Relaxed structures from a DFT study of S on As's site at the As core of the perfect 60° dislocation in GaAs (F-43m)

They can include metastable forms and reference structures, such as a clean host or a free molecule. Learned potentials proposed many of the starting structures, and made any amorphous part.

The defect in the dipole's cell (As287Ga288S, charge +1), relaxed in r2SCAN:
576
Lattice="18.9511 -19.7375 -0.8986 22.6495 19.7375 0.508 0 0 16.0337" pbc="T T T"
As 24.825 -0.433 -0.233
As 23.022 -3.71 0.015
Ga 18.37 -2.897 0.021
Ga 25.327 -2.869 0.012
Ga 23.185 -6.173 0.142
As 20.64 -16.859 0.216
Ga 23.016 -16.022 0.211
As 23.185 -13.556 0.237
Ga 25.547 -12.763 0.245
As 25.605 -10.274 0.226
Ga 20.927 -9.456 0.226
As 20.879 -6.995 0.17
As 27.96 -6.923 0.199
Ga 16.282 -6.228 0.249
As 16.144 -3.787 0.156
As 30.34 -3.437 0.185
Ga 16.12 -16.037 0.273
As 16.273 -13.582 0.334
Ga 18.576 -12.743 0.271
As 18.623 -10.287 0.274
Ga 27.953 -9.444 0.257
Ga 30.302 -5.994 0.265
As 11.17 -0.648 0.348
Ga 14.068 -9.48 0.394
As 14.014 -7.055 0.402
Ga 11.645 -3.029 0.44
As 11.785 -10.286 0.522
Ga 32.881 -2.74 0.493
Ga 9.476 -6.37 0.635
As 7.164 -7.049 0.734
As 40.428 -0.438 0.671
As 33.503 -0.318 0.738
Ga 35.915 0.444 0.697
As 9.47 -3.986 0.763
As 36.459 2.868 0.842
Ga 5.174 -2.857 0.886
Ga 32.137 3.972 1.01
Ga 34.443 7.045 0.967
As 5.721 -0.44 1.08
Ga 8.145 0.333 1.078
Ga 1.197 0.442 1.059
As 8.823 2.741 1.126
As 29.901 3.113 1.145
As 32.13 6.361 1.065
Ga 11.366 3.416 1.205
As 11.318 5.978 1.215
Ga 27.561 7.076 1.242
Ga 29.814 10.281 1.17
Ga 13.648 6.914 1.309
As 13.657 9.436 1.263
As 27.522 9.496 1.261
Ga 16.002 10.264 1.342
Ga 25.334 13.588 1.346
As 16.255 2.832 1.444
Ga 25.444 3.743 1.408
As 18.404 6.148 1.4
As 25.312 6.187 1.351
Ga 20.711 6.98 1.399
As 20.67 9.44 1.374
Ga 22.974 10.279 1.352
As 23.03 12.736 1.383
As 16.065 12.753 1.35
Ga 18.426 13.552 1.397
As 25.508 16.041 1.427
As 14.468 -0.554 1.55
As 23.208 2.859 1.497
Ga 18.559 3.685 1.482
As 18.625 16.017 1.46
Ga 20.999 16.861 1.472
As 21.373 -0.445 1.749
Ga 16.691 0.391 1.683
Ga 23.628 0.422 1.729
As 28.274 -0.357 1.772
As 19.54 -3.725 2.045
Ga 21.812 -2.884 1.994
As 26.607 -3.655 2.06
Ga 14.943 -2.941 2.108
Ga 28.953 -2.77 2.118
Ga 30.269 0.905 2.064
Ga 19.531 -16.022 2.227
Ga 22.033 -12.732 2.241
As 22.092 -10.268 2.232
Ga 24.421 -9.451 2.22
As 24.391 -6.976 2.161
Ga 19.709 -6.18 2.17
Ga 26.718 -6.134 2.178
As 17.197 -16.884 2.264
As 19.706 -13.564 2.267
As 29.119 -10.323 2.276
Ga 17.487 -9.472 2.289
As 17.433 -7.027 2.251
As 31.478 -6.889 2.3
Ga 15.178 -12.728 2.352
As 15.198 -10.292 2.384
Ga 12.874 -6.27 2.428
Ga 33.857 -6.125 2.45
As 12.757 -3.854 2.418
Ga 10.638 -9.519 2.549
As 34.018 -3.639 2.504
As 10.615 -7.118 2.613
Ga 36.455 -2.864 2.571
As 36.971 -0.433 2.69
Ga 39.354 0.419 2.684
Ga 6.077 -6.206 2.762
Ga 8.463 -3.089 2.811
Ga 32.571 0.731 2.786
As 6.163 -3.774 2.866
Ga 35.461 3.79 2.866
As 35.538 6.213 2.95
As 33.17 3.087 2.983
As 9.056 -0.723 3.116
As 2.282 -0.414 3.053
Ga 4.662 0.439 3.084
As 5.204 2.867 3.106
Ga 7.65 3.625 3.126
Ga 30.995 7.118 3.093
Ga 28.759 3.906 3.167
As 7.757 6.114 3.151
As 28.716 6.314 3.229
Ga 10.138 6.882 3.2
As 30.964 9.52 3.153
Ga 12.487 10.318 3.245
As 12.668 2.712 3.264
As 14.878 6.122 3.339
As 24.115 9.457 3.349
Ga 26.396 10.307 3.281
As 26.429 12.743 3.333
Ga 13.135 0.251 3.393
As 26.595 2.914 3.42
Ga 14.992 3.639 3.401
As 21.884 6.16 3.409
Ga 17.208 6.966 3.389
Ga 24.163 7.008 3.36
As 17.181 9.442 3.356
Ga 19.512 10.263 3.378
As 19.576 12.728 3.398
Ga 21.905 13.564 3.398
Ga 24.441 16.89 3.448
As 19.769 2.857 3.512
Ga 22.043 3.705 3.487
As 22.105 16.022 3.465
As 17.921 -0.448 3.722
Ga 20.177 0.414 3.711
Ga 27.045 0.499 3.725
As 24.824 -0.433 3.78
As 23.024 -3.709 4.028
Ga 18.349 -2.883 4.02
Ga 25.329 -2.869 4.024
As 16.114 -3.761 4.122
As 20.642 -16.859 4.221
Ga 23.018 -16.023 4.212
As 23.184 -13.557 4.242
Ga 25.545 -12.761 4.248
As 25.605 -10.271 4.232
Ga 20.929 -9.455 4.236
As 20.88 -6.994 4.182
As 27.959 -6.914 4.204
Ga 16.275 -6.203 4.249
Ga 23.186 -6.173 4.152
As 30.34 -3.434 4.194
Ga 16.12 -16.036 4.282
As 16.273 -13.581 4.341
Ga 18.578 -12.744 4.281
As 18.626 -10.29 4.287
Ga 27.949 -9.43 4.256
Ga 30.303 -5.991 4.274
Ga 14.069 -9.48 4.406
As 14.015 -7.055 4.415
Ga 11.652 -3.015 4.438
As 11.154 -0.639 4.402
As 11.785 -10.286 4.529
Ga 32.881 -2.739 4.502
Ga 9.476 -6.363 4.645
As 7.165 -7.044 4.743
As 40.434 -0.437 4.677
As 33.502 -0.317 4.747
Ga 35.914 0.444 4.705
As 9.479 -3.976 4.773
Ga 5.179 -2.852 4.897
As 36.459 2.868 4.85
Ga 32.136 3.972 5.019
Ga 34.443 7.045 4.976
As 5.725 -0.436 5.095
Ga 1.206 0.442 5.063
Ga 8.149 0.351 5.097
As 8.82 2.761 5.139
As 32.13 6.361 5.073
As 29.9 3.112 5.154
Ga 11.351 3.468 5.225
As 11.311 6.014 5.23
Ga 29.815 10.284 5.18
Ga 13.648 6.932 5.315
Ga 27.562 7.078 5.252
As 13.658 9.449 5.271
As 27.524 9.499 5.27
As 16.256 2.836 5.45
Ga 25.446 3.744 5.419
As 18.407 6.154 5.407
As 25.314 6.189 5.361
Ga 20.715 6.984 5.408
As 20.672 9.444 5.383
Ga 16.005 10.273 5.35
Ga 22.977 10.282 5.361
As 23.033 12.739 5.392
As 16.067 12.76 5.36
Ga 18.429 13.556 5.405
Ga 25.337 13.59 5.355
As 25.513 16.043 5.438
As 14.483 -0.556 5.472
As 23.21 2.86 5.508
Ga 18.559 3.691 5.488
As 18.627 16.02 5.469
Ga 21.002 16.864 5.479
Ga 16.698 0.392 5.668
Ga 23.621 0.422 5.742
As 21.363 -0.441 5.763
As 28.273 -0.357 5.783
As 19.527 -3.717 6.046
Ga 21.802 -2.881 6
As 26.609 -3.656 6.071
Ga 14.945 -2.93 6.104
Ga 28.953 -2.77 6.128
Ga 30.268 0.906 6.076
Ga 19.533 -16.022 6.235
Ga 22.036 -12.733 6.249
As 22.094 -10.269 6.241
Ga 24.423 -9.452 6.229
As 24.392 -6.976 6.171
Ga 19.703 -6.173 6.177
Ga 26.719 -6.137 6.19
As 17.199 -16.883 6.272
As 19.708 -13.564 6.278
As 29.111 -10.293 6.279
Ga 17.485 -9.462 6.295
As 17.426 -7.015 6.253
As 31.479 -6.885 6.31
Ga 15.18 -12.73 6.361
As 15.2 -10.295 6.393
Ga 12.873 -6.26 6.437
As 12.756 -3.84 6.426
Ga 33.858 -6.123 6.46
As 34.019 -3.638 6.513
Ga 10.64 -9.518 6.557
As 10.617 -7.117 6.62
Ga 36.456 -2.864 6.58
As 36.973 -0.432 6.698
Ga 39.355 0.42 6.689
Ga 6.085 -6.194 6.772
Ga 8.491 -3.064 6.822
Ga 32.571 0.731 6.795
As 6.184 -3.756 6.876
Ga 35.461 3.789 6.875
As 33.17 3.087 6.991
As 35.538 6.212 6.958
As 2.282 -0.414 7.063
Ga 4.66 0.441 7.095
As 5.195 2.87 7.113
Ga 7.631 3.632 7.132
Ga 30.996 7.118 7.101
As 9.078 -0.679 7.159
Ga 28.76 3.906 7.176
As 7.75 6.123 7.157
As 28.717 6.314 7.238
Ga 10.117 6.932 7.194
As 30.966 9.521 7.161
Ga 13.249 0.286 7.333
As 12.66 2.738 7.265
As 14.878 6.136 7.344
Ga 12.488 10.323 7.255
Ga 26.398 10.312 7.291
As 26.436 12.75 7.343
As 26.596 2.914 7.43
Ga 14.983 3.658 7.393
As 21.882 6.16 7.418
Ga 17.21 6.971 7.396
Ga 24.162 7.009 7.37
As 17.182 9.446 7.365
As 24.116 9.459 7.358
Ga 19.512 10.264 7.387
As 19.576 12.729 7.407
Ga 21.906 13.564 7.406
As 19.764 2.857 7.52
Ga 22.04 3.704 7.496
As 22.104 16.022 7.473
Ga 24.439 16.891 7.456
As 17.886 -0.445 7.741
Ga 20.152 0.412 7.724
Ga 27.041 0.498 7.735
As 24.819 -0.434 7.791
As 23.02 -3.709 8.033
Ga 18.344 -2.878 8.027
Ga 25.325 -2.87 8.032
As 16.109 -3.751 8.129
As 20.641 -16.86 8.231
Ga 23.016 -16.021 8.223
As 25.605 -10.271 8.243
Ga 20.928 -9.454 8.243
As 20.877 -6.993 8.187
As 27.96 -6.918 8.219
Ga 23.184 -6.173 8.161
As 30.341 -3.435 8.204
Ga 16.122 -16.036 8.29
As 16.274 -13.581 8.35
As 23.185 -13.556 8.253
Ga 25.546 -12.759 8.259
Ga 18.577 -12.74 8.289
As 18.623 -10.283 8.295
Ga 27.95 -9.436 8.277
Ga 16.274 -6.195 8.257
Ga 30.303 -5.992 8.285
As 11.284 -0.634 8.345
Ga 14.07 -9.481 8.412
As 14.017 -7.056 8.419
As 11.786 -10.286 8.536
Ga 11.67 -3.047 8.475
Ga 32.881 -2.739 8.511
Ga 9.481 -6.36 8.651
As 40.43 -0.438 8.685
Ga 35.915 0.444 8.713
As 7.169 -7.041 8.752
As 9.48 -3.969 8.787
As 33.503 -0.317 8.755
Ga 5.183 -2.85 8.905
As 36.46 2.868 8.859
Ga 32.137 3.972 9.027
Ga 34.444 7.044 8.983
As 5.73 -0.43 9.105
Ga 1.199 0.442 9.069
Ga 8.149 0.358 9.139
As 8.802 2.775 9.143
As 32.131 6.361 9.081
As 29.902 3.112 9.162
Ga 11.3 3.569 9.182
As 11.289 6.074 9.211
Ga 29.817 10.286 9.187
Ga 13.647 6.929 9.324
Ga 27.562 7.078 9.26
As 13.657 9.447 9.283
As 27.525 9.499 9.279
As 16.245 2.845 9.444
Ga 25.443 3.742 9.428
As 18.401 6.15 9.416
As 25.312 6.188 9.37
Ga 20.71 6.98 9.417
As 20.669 9.441 9.392
Ga 16.003 10.268 9.361
Ga 22.975 10.28 9.37
As 23.032 12.737 9.4
As 16.067 12.756 9.37
Ga 18.427 13.553 9.415
Ga 25.336 13.591 9.363
As 25.514 16.044 9.444
As 14.436 -0.54 9.514
As 23.207 2.858 9.517
Ga 18.556 3.689 9.497
As 18.625 16.018 9.478
Ga 21 16.862 9.487
Ga 16.659 0.417 9.689
As 21.35 -0.445 9.773
As 28.275 -0.358 9.789
Ga 23.611 0.42 9.751
As 19.526 -3.721 10.049
Ga 21.801 -2.883 10.008
As 26.608 -3.657 10.079
Ga 14.93 -2.917 10.105
Ga 28.953 -2.771 10.136
Ga 30.27 0.905 10.082
Ga 19.533 -16.023 10.243
As 22.093 -10.268 10.249
Ga 24.422 -9.452 10.24
As 24.391 -6.977 10.179
Ga 19.703 -6.176 10.184
Ga 26.718 -6.137 10.2
As 17.198 -16.884 10.281
As 19.707 -13.565 10.284
Ga 22.035 -12.733 10.259
As 29.115 -10.315 10.301
Ga 17.482 -9.456 10.306
As 17.421 -7.006 10.265
As 31.478 -6.889 10.32
Ga 15.18 -12.73 10.369
As 15.2 -10.294 10.401
Ga 12.878 -6.281 10.446
Ga 33.856 -6.125 10.469
As 12.768 -3.864 10.451
As 34.018 -3.64 10.522
Ga 10.64 -9.521 10.563
As 10.617 -7.12 10.626
Ga 36.455 -2.865 10.588
As 36.972 -0.433 10.706
Ga 12.482 0.31 10.653
Ga 39.354 0.419 10.698
Ga 6.073 -6.213 10.781
Ga 8.455 -3.109 10.84
Ga 32.572 0.731 10.804
As 6.155 -3.781 10.887
Ga 35.462 3.79 10.883
As 33.171 3.088 11
As 35.539 6.213 10.966
As 2.272 -0.416 11.068
Ga 4.646 0.443 11.099
As 5.193 2.87 11.124
Ga 7.63 3.638 11.146
Ga 30.995 7.118 11.109
As 9.011 -0.741 11.177
As 12.546 2.745 11.164
Ga 28.76 3.906 11.183
As 7.749 6.123 11.172
As 28.717 6.313 11.246
Ga 10.127 6.896 11.234
As 30.965 9.52 11.169
Ga 12.486 10.317 11.267
Ga 26.392 10.303 11.299
As 26.597 2.913 11.437
Ga 14.937 3.573 11.39
As 14.849 6.077 11.356
As 21.877 6.151 11.426
Ga 17.184 6.936 11.407
Ga 24.157 7.002 11.378
As 17.169 9.42 11.374
As 24.111 9.451 11.366
Ga 19.501 10.248 11.396
As 19.57 12.717 11.416
As 26.425 12.739 11.351
Ga 21.9 13.557 11.414
As 19.756 2.846 11.526
Ga 22.034 3.697 11.506
As 22.1 16.017 11.481
Ga 24.435 16.887 11.462
As 17.863 -0.466 11.742
Ga 20.137 0.402 11.736
Ga 27.044 0.498 11.74
As 24.823 -0.435 11.794
As 23.021 -3.71 12.04
Ga 18.348 -2.895 12.032
Ga 25.326 -2.871 12.039
As 16.099 -3.732 12.143
As 20.641 -16.86 12.24
Ga 23.015 -16.022 12.235
As 20.878 -6.995 12.195
As 27.96 -6.921 12.228
Ga 23.185 -6.174 12.168
As 30.34 -3.437 12.212
Ga 16.121 -16.037 12.298
As 23.184 -13.556 12.262
Ga 25.545 -12.761 12.274
Ga 18.577 -12.743 12.296
As 18.624 -10.287 12.3
As 25.605 -10.272 12.254
Ga 20.928 -9.455 12.252
Ga 27.951 -9.439 12.288
Ga 16.266 -6.184 12.27
Ga 30.302 -5.994 12.293
As 16.274 -13.582 12.358
Ga 14.072 -9.485 12.423
As 14.018 -7.061 12.433
Ga 11.66 -2.992 12.449
As 11.144 -0.605 12.392
As 11.786 -10.285 12.545
Ga 32.881 -2.74 12.519
Ga 9.484 -6.368 12.661
As 40.429 -0.439 12.693
Ga 35.915 0.444 12.722
As 7.17 -7.045 12.76
As 9.495 -3.982 12.792
As 33.503 -0.318 12.764
Ga 5.163 -2.862 12.916
As 36.459 2.868 12.867
Ga 32.137 3.972 13.036
Ga 34.444 7.045 12.992
As 5.682 -0.439 13.116
Ga 8.08 0.343 13.13
Ga 1.199 0.442 13.079
As 32.131 6.362 13.089
As 8.782 2.742 13.157
As 29.902 3.113 13.17
Ga 11.307 3.405 13.222
As 11.305 5.972 13.247
Ga 29.817 10.283 13.196
Ga 13.638 6.904 13.335
Ga 27.562 7.077 13.268
As 13.653 9.429 13.289
As 27.525 9.497 13.287
Ga 25.445 3.742 13.435
As 18.381 6.11 13.424
As 25.313 6.187 13.378
Ga 20.693 6.957 13.423
As 20.659 9.422 13.399
Ga 15.998 10.259 13.368
Ga 22.965 10.268 13.377
As 16.064 12.75 13.376
As 23.024 12.727 13.409
Ga 18.424 13.55 13.422
Ga 25.328 13.582 13.372
As 16.197 2.756 13.463
As 23.209 2.857 13.524
Ga 18.519 3.637 13.5
As 18.624 16.015 13.485
As 25.499 16.036 13.454
Ga 20.999 16.86 13.495
S 14.567 -0.692 13.742
Ga 16.677 0.319 13.738
As 21.361 -0.446 13.772
As 28.276 -0.358 13.796
Ga 23.619 0.42 13.753
Ga 21.804 -2.885 14.015
As 19.53 -3.724 14.059
As 26.608 -3.657 14.086
Ga 28.953 -2.771 14.144
Ga 30.27 0.905 14.089
Ga 24.421 -9.452 14.248
As 24.391 -6.977 14.187
Ga 19.705 -6.18 14.193
Ga 26.719 -6.137 14.208
Ga 14.991 -2.984 14.194
As 17.198 -16.884 14.289
Ga 19.532 -16.023 14.253
As 19.707 -13.565 14.293
Ga 22.034 -12.734 14.268
As 22.092 -10.269 14.257
As 29.117 -10.329 14.305
Ga 17.484 -9.465 14.309
As 17.426 -7.016 14.265
As 31.478 -6.894 14.327
Ga 15.18 -12.732 14.378
As 15.2 -10.297 14.411
Ga 12.882 -6.248 14.447
As 12.766 -3.821 14.44
Ga 33.856 -6.128 14.476
As 34.018 -3.642 14.53
Ga 10.645 -9.514 14.574
As 10.626 -7.112 14.638
Ga 36.455 -2.866 14.596
As 36.972 -0.434 14.715
Ga 39.355 0.419 14.707
Ga 6.075 -6.211 14.787
Ga 8.462 -3.1 14.831
Ga 32.572 0.731 14.812
As 6.161 -3.779 14.89
Ga 35.461 3.79 14.891
As 33.17 3.088 15.008
As 35.538 6.213 14.975
As 9.053 -0.733 15.126
As 2.265 -0.416 15.082
Ga 4.635 0.441 15.122
As 5.193 2.867 15.137
Ga 30.998 7.121 15.117
Ga 7.634 3.626 15.165
Ga 28.761 3.908 15.192
As 7.752 6.113 15.18
Ga 10.136 6.877 15.234
As 30.97 9.524 15.177
As 12.688 2.651 15.252
As 28.719 6.315 15.254
Ga 12.486 10.311 15.273
Ga 26.392 10.303 15.306
As 26.598 2.915 15.445
Ga 14.984 3.623 15.426
As 14.873 6.107 15.362
As 21.877 6.153 15.433
Ga 17.201 6.952 15.414
Ga 24.157 7.003 15.384
As 17.177 9.431 15.38
As 24.111 9.452 15.373
Ga 19.506 10.255 15.403
As 19.571 12.721 15.423
As 26.426 12.74 15.358
Ga 21.9 13.559 15.422
Ga 13.221 0.182 15.46
As 19.757 2.847 15.534
Ga 22.034 3.699 15.509
As 22.098 16.018 15.49
Ga 24.431 16.887 15.474
Ga 20.172 0.408 15.739
Ga 27.046 0.499 15.747
As 17.915 -0.466 15.773
